Relaxed surfaces of NHf2Bi2 (P-3m1)

Miller indices refer to the conventional cell with roughly a = 3.4 Å, c = 9.8 Å. A slab's termination, or an adsorbate's site, needn't be the most stable one. Unless it was free, the lattice is the bulk crystal's, which may come from another functional.

A (0001) slab (2 Bi, 2 Hf and 1 N atoms), relaxed in RPBE:
5
Lattice="3.377 0 0 -1.6885 2.9245 0 0 0 22.3713" pbc="T T F"
Bi 0 1.95 7.437
Hf 1.688 0.975 9.973
N 0 0 11.186
Hf 0 1.95 12.398
Bi 1.688 0.975 14.934

A (0001) slab with O added as an adsorbate (8 Bi, 8 Hf, 4 N and 1 O atoms), relaxed in RPBE with the first 12 atoms held:
21
Lattice="6.7539 0 0 -3.377 5.8491 0 0 0 22.3713" pbc="T T F"
Bi 0 1.95 6.187
Bi 3.377 1.95 6.187
Bi -1.688 4.874 6.187
Bi 1.688 4.874 6.187
Hf 1.688 0.975 8.723
Hf 5.065 0.975 8.723
Hf 0 3.899 8.723
Hf 3.377 3.899 8.723
N 0 0 9.936
N 3.377 0 9.936
N -1.688 2.925 9.936
N 1.688 2.925 9.936
Hf 1.688 4.874 11.032
Hf -0.011 1.956 11.153
Hf 3.388 1.956 11.153
Hf -1.688 4.861 11.152
Bi 5.065 0.935 13.73
Bi 1.688 0.975 13.691
Bi 0.033 3.918 13.727
Bi 3.344 3.918 13.727
O 5.065 2.921 14.848

A (0001) slab with O added as an adsorbate (8 Bi, 8 Hf, 4 N and 1 O atoms), relaxed in RPBE with the first 12 atoms held:
21
Lattice="6.7539 0 0 -3.377 5.8491 0 0 0 22.3713" pbc="T T F"
Bi 0 1.95 6.187
Bi 3.377 1.95 6.187
Bi -1.688 4.874 6.187
Bi 1.688 4.874 6.187
Hf 1.688 0.975 8.723
Hf 5.065 0.975 8.723
Hf 0 3.899 8.723
Hf 3.377 3.899 8.723
N 0 0 9.936
N 3.377 0 9.936
N -1.688 2.925 9.936
N 1.688 2.925 9.936
Hf -0.006 1.946 11.12
Hf 3.383 1.946 11.12
Hf -1.688 4.874 11.099
Hf 1.688 4.881 11.12
Bi 5.065 0.975 13.629
Bi 1.688 1.066 13.717
Bi 0.079 3.854 13.717
Bi 3.298 3.854 13.717
O -1.688 4.874 14.702
